Relaxed structures: amorphous As25Ag24Se51

A learned potential made each cell by melting and quenching, and DFT then relaxed it at 0 K.

A cell of the glass, with its volume free (Ag24As24Se50), relaxed in r2SCAN+rVV10:
98
Lattice="13.505 0 0 0 13.505 0 0 0 13.505" pbc="T T T"
Se 11.179 6.686 0.008
Se 4.414 5.565 0.146
Se 9.025 3.392 0.279
Se 2.807 8.976 0.84
Se 9.722 12.527 1.046
Se 2.871 12.528 1.066
As 0.54 13.037 1.071
Ag 4.533 1.06 1.268
Se 6.745 7.958 1.347
Ag 12.227 2.118 1.638
As 1.138 3.156 1.647
As 8.819 9.313 1.681
Ag 11.369 10.744 1.818
Se 12.829 8.639 1.931
As 7.706 11.496 1.943
Se 1.009 5.428 2.117
Ag 11.884 5.273 2.159
Ag 4.996 9.642 2.17
Se 6.965 1.166 2.351
Se 10.032 3.414 2.416
Se 1.519 9.115 2.814
Se 3.144 2.534 3.031
Ag 10.143 0.652 3.086
Se 6.392 4.429 3.132
As 13.226 12.029 3.235
As 3.928 4.803 3.356
As 6.518 6.785 3.591
Se 12.709 0.716 3.915
Se 4.479 11.194 4.078
Se 8.837 6.743 4.203
Se 8.883 9.123 4.18
Ag 1.864 11.187 4.537
As 7.202 1.148 4.623
Se 11.951 6.458 4.702
Ag 11.329 9.868 4.814
Se 8.593 12.676 4.938
As 0.719 7.2 5.369
As 8.485 3.187 5.517
Se 5.073 0.955 5.59
Se 3.558 4.598 5.743
As 5.457 9.81 5.749
Se 0.2 9.43 5.951
Se 3.687 8.19 6.053
Se 10.377 1.95 6.34
Se 2.025 13.183 6.261
As 5.136 6.294 6.368
Ag 13.368 1.165 6.511
As 12.238 4.758 6.471
Se 11.595 11.928 6.643
As 9.659 13.135 7.077
Se 7.032 3.698 7.329
Se 0.406 6.102 7.561
As 10.617 7.734 7.728
Se 8.382 8.611 7.672
Se 4.954 11.261 7.664
As 5.496 1.851 7.801
Se 10.251 5.304 7.815
As 1.501 12.36 8.437
Se 7.006 0.301 8.739
Se 4.841 5.724 8.744
As 2.96 10.292 8.673
Se 13.338 2.561 8.769
Ag 9.278 10.634 8.94
Ag 10.816 2.296 9.005
Ag 12.553 13.347 8.96
Se 2.65 0.563 9.654
Ag 2.669 4.663 9.922
Se 4.728 7.838 9.858
As 12.637 9.51 9.873
Ag 6.397 11.037 9.864
Ag 12.076 4.834 9.983
Se 11.014 7.812 10.131
Ag 7.356 8.381 10.151
Se 10.637 12.26 10.386
Ag 6.95 3.997 10.511
Ag 5.137 0.078 10.55
Se 8.873 2.113 10.625
Se 1.201 8.209 10.664
Se 4.59 3.015 10.787
Se 3.714 10.532 10.908
Ag 0.529 1.198 11.122
Se 0.771 5.881 11.148
Se 8.46 6.018 11.127
As 10.666 3.249 11.814
Ag 5.933 6.486 11.808
Se 7.88 10.427 11.909
As 11.595 10.629 11.891
Ag 2.811 12.883 11.997
Ag 8.88 13.355 12.078
Se 0.266 11.569 12.514
Se 11.924 1.42 12.647
Se 1.856 3.002 12.799
Se 6.306 0.068 12.863
Ag 0.326 8.847 13.022
As 4.243 3.248 13.123
Ag 2.017 6.594 13.439
As 6.213 11.226 13.436
As 8.962 6.031 13.489

A cell of the glass, with its volume free (Ag24As26Se52), relaxed in r2SCAN+rVV10:
102
Lattice="13.5953 0 0 0 13.5953 0 0 0 13.5953" pbc="T T T"
Se 10.735 5.67 0.434
Se 11.51 9.279 0.368
Ag 9.554 1.305 0.514
Se 11.59 13.125 0.536
As 1.626 13.253 0.461
As 6.901 6.18 0.558
As 6.893 12.848 0.821
Se 4.127 8.445 1.144
Se 7.93 8.352 1.125
As 3.89 10.826 1.092
Ag 7.012 2.4 1.287
Se 1.156 6.169 1.276
Se 12.969 2.657 1.584
Se 4.331 4.928 1.555
As 2.759 3.104 1.738
Se 4.419 1.354 2.053
Ag 13.218 8.084 2.082
As 10.182 8.416 2.217
Se 7.883 4.762 2.281
Se 8.248 0.31 2.49
Se 5.859 11.366 2.46
Se 1.691 12.778 2.834
As 13.166 11.459 2.902
Ag 11.229 1.092 2.957
Se 9.933 10.72 2.969
As 5.732 4.384 3.463
Ag 7.087 9.003 3.537
Se 12.209 5.387 3.826
Ag 0.407 1.413 4.071
Se 2.192 3.352 4.08
Se 9.681 2.836 4.23
Se 0.272 9.511 4.154
Se 5.633 6.66 4.414
As 3.21 7.312 4.379
As 3.887 9.804 4.472
Se 12.309 12.948 4.673
Ag 3.936 1.639 4.788
Ag 11.939 7.79 4.895
Ag 0.558 5.69 5.444
Se 9.219 8.175 5.359
As 10.246 10.373 5.388
Ag 7.52 3.059 5.52
As 10.828 4.519 5.589
Se 5.508 13.408 5.625
Ag 9.598 0.703 5.77
Se 5.865 9.676 5.768
Se 2.32 11.138 5.912
Se 8.487 11.937 6.016
Se 12.659 3.308 6.609
Se 2.551 6.773 6.586
Ag 0.339 13.295 6.677
Ag 6.072 7.428 7.047
Se 5.671 3.753 7.059
Se 2.409 1.368 7.184
As 3.801 12.72 7.161
Ag 1.514 9.098 7.462
Ag 6.312 1.267 7.699
Ag 9.008 7.108 7.786
Se 12.424 8.422 7.762
Se 9.247 2.521 7.931
Ag 7.512 10.788 8.209
Se 11.813 0.176 8.355
Se 6.808 5.384 8.398
Ag 9.235 13.179 8.445
As 10.923 10.244 8.575
As 11.465 2.77 8.719
Se 1.002 11.805 8.912
Se 4.895 10.851 9.013
As 3.8 1.533 9.178
Se 10.658 5.469 9.279
As 12.824 6.508 9.324
As 5.374 8.543 9.344
Se 3.478 3.912 9.564
Se 9.065 9.134 9.555
As 3.25 7.075 9.869
Se 7.108 13.571 9.893
Se 1.821 8.837 10.114
As 13.026 12.954 10.294
As 7.594 2.194 10.624
Ag 5.789 4.674 10.817
Se 11.632 11.039 10.797
Ag 2.713 11.319 10.796
Se 2.351 0.903 10.992
Se 0.081 3.874 10.958
Se 12.834 7.667 11.448
As 6.805 10.909 11.385
Se 6.387 8.49 11.514
Se 9.778 1.881 11.649
As 2.244 3.446 11.656
Ag 10.536 4.428 11.739
Ag 9.953 12.846 11.72
Se 3.52 6.177 12.11
Se 7.923 5.444 12.18
Se 5.905 2.436 12.459
As 10.639 7.521 12.47
Se 4.701 11.645 12.48
Ag 3.943 0.736 13.136
Se 1.093 11.221 13.089
Se 8.397 11.286 13.228
Ag 13.068 4.765 13.317
As 13.17 1.097 13.431
As 2.147 7.77 13.434

A cell of the glass, with its volume free (Ag24As24Se50), relaxed in r2SCAN+rVV10:
98
Lattice="13.4258 0 0 0 13.4258 0 0 0 13.4258" pbc="T T T"
Se 0.34 6.26 0.102
Se 5.905 3.2 0.183
Se 0.553 11.899 0.348
Se 7.247 8.324 0.499
As 7.495 5.947 0.756
Ag 7.875 0.185 0.907
Ag 11.258 7.452 0.854
As 11.651 12.627 0.949
Ag 3.54 3.446 1.171
Ag 9.461 9.815 1.176
Ag 5.314 10.35 1.323
Se 1.068 2.803 1.5
Se 9.066 2.315 1.672
Se 3.36 8.585 1.704
Ag 0.499 8.293 1.76
As 0.5 5.013 2.12
Ag 2.005 10.691 2.229
Se 4.331 0.578 2.289
Se 11.479 4.891 2.364
Ag 6.928 3.837 2.601
Se 11.648 9.467 2.606
Se 12.317 0.42 2.896
Se 9.059 12.133 2.886
Ag 7.46 8.786 3.029
Se 3.629 5.155 3.382
As 10.173 1.271 3.578
Se 2.447 0.821 3.679
As 6.146 1.395 3.729
As 3.616 7.586 3.907
Se 5.756 10.788 3.88
Se 11.231 3.557 4.317
Se 7.206 6.359 4.379
Se 1.212 7.587 4.386
As 7.264 12.492 4.39
As 11.037 8.127 4.552
Se 1.102 11.373 4.557
Ag 8.812 4.42 4.692
Ag 1.372 4.692 4.814
Se 8.962 9.177 5.096
Ag 5.532 4.441 5.183
As 3.117 12.52 5.275
Se 5.073 1.842 5.752
Se 0.256 1.453 5.993
As 1.13 9.397 5.991
Se 12.154 9.461 6.29
Se 9.02 2.488 6.652
As 7.674 7.223 6.678
As 12.269 13.035 6.706
Se 13.178 5.13 6.845
Se 3.365 5.58 6.871
Ag 6.066 13.005 6.882
Se 9.897 6.443 7.136
Se 3.741 9.694 7.055
As 2.125 0.373 7.199
Se 5.968 10.418 7.388
Ag 11.354 3.393 7.531
Se 6.735 4.925 7.599
Se 9.483 11.255 7.73
Se 0.676 12.011 7.968
As 7.806 1.109 8.121
As 1.613 4.521 8.205
Se 11.501 0.865 8.678
As 4.87 5.868 8.777
Ag 11.145 9.522 8.922
Ag 3.198 8.191 9.075
Se 4.195 12.925 9.158
As 9.492 13.087 9.239
As 9.445 6.107 9.53
As 5.975 11.279 9.705
Se 1.507 6.344 9.894
Ag 8.472 10.052 9.899
Se 4.236 3.84 9.959
Se 7.594 7.575 9.952
Se 7.477 2.326 10.209
Ag 9.834 3.384 10.201
Se 0.319 2.712 10.323
Se 11.338 7.371 10.354
Ag 13.244 0.064 10.761
Se 4.833 9.475 10.833
As 2.526 12.789 10.895
Se 11.817 11.201 10.961
Se 12.085 4.163 11.111
Se 1.502 9.198 11.435
As 2.757 4.955 11.55
Ag 9.156 0.937 11.77
Ag 9.454 8.412 12.046
Ag 6.157 0.933 12.117
As 6.296 5.149 12.176
As 3.217 10.724 12.164
Se 8.912 11.249 12.336
Ag 1.754 2.627 12.439
Se 3.492 0.692 12.558
As 12.947 9.963 12.648
Se 11.592 0.982 12.722
Se 4.311 6.449 12.665
Se 9.634 5.779 13.024
Se 6.592 11.852 13.008
Ag 10.783 3.375 13.34

A cell of the glass, with its volume free (Ag24As26Se52), relaxed in r2SCAN+rVV10:
102
Lattice="13.6321 0 0 0 13.6321 0 0 0 13.6321" pbc="T T T"
Se 0.889 8.27 0.194
As 12.569 9.666 0.205
Se 11.199 7.694 0.314
Ag 10.712 3.378 0.357
As 7.188 5.943 0.908
Se 8.681 1.234 1.19
Se 3.987 6.92 1.221
Se 7.477 8.225 1.45
Ag 6.14 0.517 1.478
As 0.091 4.749 1.55
Ag 5.739 3.337 1.631
As 9.757 12.074 1.668
Se 2.461 4.04 1.828
Se 9.382 5.117 1.839
Se 12.675 2.643 1.912
Se 13.136 12.577 2.104
Se 2.821 10.309 2.232
Se 7.544 11.9 2.581
As 12.813 10.222 2.682
Ag 4.122 12.53 2.748
As 2.043 1.947 2.985
Ag 10.787 7.22 2.953
As 4.383 8.471 3
Se 10.427 10.037 2.99
Se 4.365 1.425 3.407
As 8.535 3.661 3.61
Se 13.201 5.89 3.635
Se 6.352 4.595 3.908
Ag 7.088 7.24 4.053
As 12.946 0.23 4.166
As 7.375 10.125 4.226
Se 2.784 7.218 4.253
Se 5.278 11.14 4.795
Se 10.722 13.008 4.822
As 12.98 3.892 4.997
Se 1.724 3.151 5.122
Se 9.505 7.028 5.251
Se 7.467 0.672 5.421
Se 9.716 4.687 5.47
Se 0.867 12.65 5.48
Ag 5.49 2.624 5.724
As 9.717 1.204 6.059
Se 12.904 8.969 6.068
Se 8.516 10.758 6.328
Se 5.765 8.014 6.351
Ag 11.293 10.92 6.386
As 3.351 7.812 6.51
Se 2.774 10.23 6.494
As 6.579 12.366 6.744
Ag 1.823 1.071 6.842
Se 4.136 4.716 6.874
Se 13.312 5.228 6.991
As 6.234 5.752 7.331
Se 4.483 0.575 7.426
Ag 11.354 7.4 7.448
As 0.668 9.893 7.763
Ag 13.328 12.508 7.791
As 11.599 4.056 8.243
Ag 7.387 9.232 8.211
Ag 4.174 11.611 8.318
Se 12.718 1.934 8.358
Se 7.366 2.996 8.418
As 9.783 0.587 8.559
Se 10.921 12.131 8.766
Se 9.068 7.199 8.867
Se 1.462 8.003 9.035
Se 7.734 13.024 9.091
As 6.012 1.268 9.287
As 3.325 5.339 9.282
Ag 1.335 2.248 9.49
Se 5.445 6.391 9.578
Ag 3.674 9 9.854
Se 5.84 10.297 9.957
Se 3.682 3.007 10.087
Se 12.05 5.503 10.092
As 0.83 13.252 10.054
Se 9.59 9.071 10.209
Se 11.988 9.079 10.154
Se 2.727 12.013 10.608
Ag 6.959 4.329 10.67
Ag 11.595 1.23 10.767
Ag 9.619 5.364 10.857
Ag 0.402 7.718 11.339
Ag 11.569 11.318 11.469
Se 9.785 2.826 11.669
Se 0.778 4.043 11.696
Se 3.07 6.584 11.794
As 4.197 0.062 11.928
Ag 6.979 11.187 12.093
Se 13.226 13.237 12.087
Se 7.728 6.459 12.251
As 8.074 1.287 12.543
As 3.013 3.499 12.523
Se 6.18 2.794 12.726
Ag 8.812 8.765 12.799
Ag 12.552 5.719 12.882
As 4.42 8.285 12.918
Ag 13.171 2.116 13.001
Se 9.391 11.31 12.983
Se 2.559 1.188 13.249
As 2.558 10.023 13.497
Se 5.057 12.233 13.56

A cell of the glass, with its volume free (Ag24As24Se50), relaxed in r2SCAN+rVV10:
98
Lattice="13.3386 0 0 0 13.3386 0 0 0 13.3386" pbc="T T T"
Se 7.519 1.122 0.004
Ag 8.379 8.987 0.089
Ag 11.542 11.123 0.135
As 4.55 9.1 0.301
Se 4.776 3.902 0.388
Se 1.154 2.585 0.513
Ag 6.626 5.812 0.451
Se 5.293 11.435 0.546
As 5.228 1.627 0.883
Se 9.44 6.362 0.946
Ag 1.105 5.133 1.197
Se 11.952 0.05 1.39
Se 6.347 8.238 1.601
Se 12.431 8.226 1.881
Se 9.415 10.821 1.867
As 9.014 1.428 1.966
Se 2.834 9.129 2.004
Ag 0.484 10.713 1.974
Se 2.334 12.802 1.998
As 10.428 4.635 2.377
As 0.963 1.375 2.613
Se 8.244 3.64 2.581
Ag 4.87 4.897 2.68
Ag 6.838 10.842 3.13
Ag 2.654 6.842 3.205
As 10.538 9.166 3.2
Se 7.274 0.305 3.295
Se 2.889 2.764 3.537
Se 0.436 5.607 3.723
Ag 4.308 9.391 4.073
Se 12.43 10.321 4.168
Se 10.623 1.064 4.535
Se 10.307 5.851 4.502
Se 8.046 6.516 4.478
Se 4.529 12.11 4.481
Se 4.909 6.513 4.6
Ag 4.974 1.403 4.702
Ag 0.343 8.071 4.821
Ag 8.498 8.998 5.069
As 1.728 4.154 5.192
As 8.559 0.325 5.43
Ag 10.062 3.302 5.625
Se 6.505 3.444 5.593
Se 13.175 2.85 5.774
Se 9.292 11.385 5.925
Se 6.091 9.403 5.969
Ag 11.751 12.225 5.962
Se 2.332 9.273 6.088
Se 0.959 12.799 6.072
As 4.79 4.893 6.419
As 5.918 11.796 6.382
Se 3.594 1.653 7.142
Se 12.369 6.82 7.073
Ag 1.667 7.055 7.312
Ag 6.42 1.603 7.401
As 0.807 1.38 7.589
Se 9.324 4.597 7.687
As 1.537 10.967 7.832
Ag 4.212 8.3 7.906
Se 6.048 6.321 7.987
Se 9.383 8.424 8.048
Se 12.469 10.505 8.085
Se 11.782 0.733 8.291
Se 4.508 11.381 8.315
As 11.602 4.465 8.482
As 7.854 10.191 8.772
Ag 8.656 2.48 8.888
As 11.758 8.131 8.973
As 3.896 0.329 9.108
As 9.269 12.296 9.15
As 2.189 5.605 9.447
Se 7.338 0.428 9.531
As 5.695 4.658 9.751
Se 1.65 13.129 9.809
Se 11.203 2.339 9.931
Se 2.446 9.18 9.978
Se 1.139 3.666 10.227
Se 11.114 5.817 10.421
Ag 12.299 11.441 10.529
As 0.928 7.438 10.612
Ag 8.873 7.353 10.59
Ag 4.817 8.366 10.811
Se 7.126 9.472 10.968
Se 4.012 5.807 11.052
Se 7.475 5.233 11.244
Se 9.958 12.437 11.419
Ag 8.654 2.956 11.762
As 3.944 12.166 11.945
Se 4.485 1.178 11.97
Ag 12.988 4.83 12.098
Se 10.768 8.899 12.062
Se 0.657 10.703 12.522
Ag 7.65 11.748 12.582
As 12.51 1.384 12.847
Se 1.495 7.162 12.921
As 1.742 12.816 12.889
Se 10.96 3.222 13.056
As 11.565 7.02 13.324

A cell of the glass, with its volume free (Ag24As26Se52), relaxed in r2SCAN+rVV10:
102
Lattice="13.5712 0 0 0 13.5712 0 0 0 13.5712" pbc="T T T"
Se 0.478 2.935 0.095
As 10.839 4.774 0.096
Se 2.587 9.952 0.385
As 2.129 7.449 0.589
As 8.028 7.363 0.808
Se 7.936 13.258 0.82
As 0.844 0.704 0.981
Se 9.054 3.667 1.059
Se 12.913 11.086 1.246
Se 3.276 0.699 1.313
As 4.882 9.707 1.28
Ag 11.813 8.677 1.441
Se 4.291 4.325 1.538
Se 0.24 6.991 1.921
As 10.769 12.031 1.875
Ag 12.648 4.056 1.952
Ag 7.055 5.121 2.024
Ag 1.869 4.921 2.063
Se 8.427 9.288 2.107
Se 11.338 0.761 2.244
Ag 1.699 11.332 2.423
Se 4.616 7.932 2.917
Se 6.607 1.71 2.986
Se 4.404 11.43 3.193
Ag 9.121 1.42 3.423
Se 10.805 5.1 3.444
Ag 6.803 12.642 3.418
Ag 0.84 1.587 3.907
Se 1.644 8.96 4.078
As 11.738 9.242 4.083
Se 10.564 11.3 4.228
Se 0.732 4.061 4.341
Ag 7.621 8.397 4.344
Ag 11.784 2.668 4.438
Se 0.712 12.689 4.413
Se 3.807 2.615 4.527
Se 6.74 4.95 4.67
As 4.006 9.51 4.686
As 6.146 2.609 5.137
Se 11.979 6.101 5.316
As 10.202 7.829 5.375
Se 3.459 6.297 5.619
As 0.132 9.846 5.73
As 8.958 4.729 5.906
Se 7.655 12.484 5.918
Se 9.619 2.388 5.956
As 2.572 4.063 6.02
As 2.569 12.815 5.962
Se 6.425 8.459 6.564
Se 12.028 13.179 6.667
Ag 9.131 10.707 6.933
Se 1.776 1.269 7.034
As 5.489 6.322 7.08
Se 0.455 7.867 7.092
As 5.795 12.04 7.34
Se 10.2 8.56 7.632
Ag 11.033 5.128 7.748
Se 1.82 11.316 7.703
Ag 3.342 9.334 7.967
Se 5.199 0.653 8.162
Ag 7.133 2.366 8.212
Se 8.196 4.725 8.17
As 13.507 0.557 8.361
Se 10.421 12.88 8.455
Ag 10.034 2.093 8.59
Se 12.842 2.895 8.623
Se 3.961 3.851 8.72
As 12.733 8.606 8.988
As 2.589 5.806 9.069
Se 4.441 7.388 9.137
As 7.066 10.954 9.237
Ag 3.385 12.51 9.484
Se 12.153 6.42 9.741
Ag 1.689 2.886 9.85
As 11.987 11.798 10.119
Se 7.982 12.803 10.441
Ag 5.802 3.678 10.472
Se 7.692 7.338 10.463
Se 4.936 10.62 10.64
Ag 5.73 0.859 10.726
Ag 10.275 7.93 10.809
Se 1.145 8.856 10.81
Se 2.423 0.718 11.11
Se 9.298 2.155 11.159
Se 10.517 4.154 11.169
Ag 12.858 2.826 11.308
Se 2.341 5.232 11.394
Se 7.675 5.224 11.509
Se 10.573 10.471 11.479
Se 12.218 0.102 11.743
As 0.694 6.927 12.167
As 7.03 8.598 12.427
As 0.896 12.949 12.366
Ag 13.021 9.971 12.457
Se 5.314 12.093 12.456
As 7.723 11.653 12.709
Se 5.983 2.391 12.824
Se 4.941 7.591 12.924
Ag 5.591 5.108 13.022
Ag 10.082 1.189 13.492
As 3.643 2.604 13.452
Se 10.272 7.186 13.473
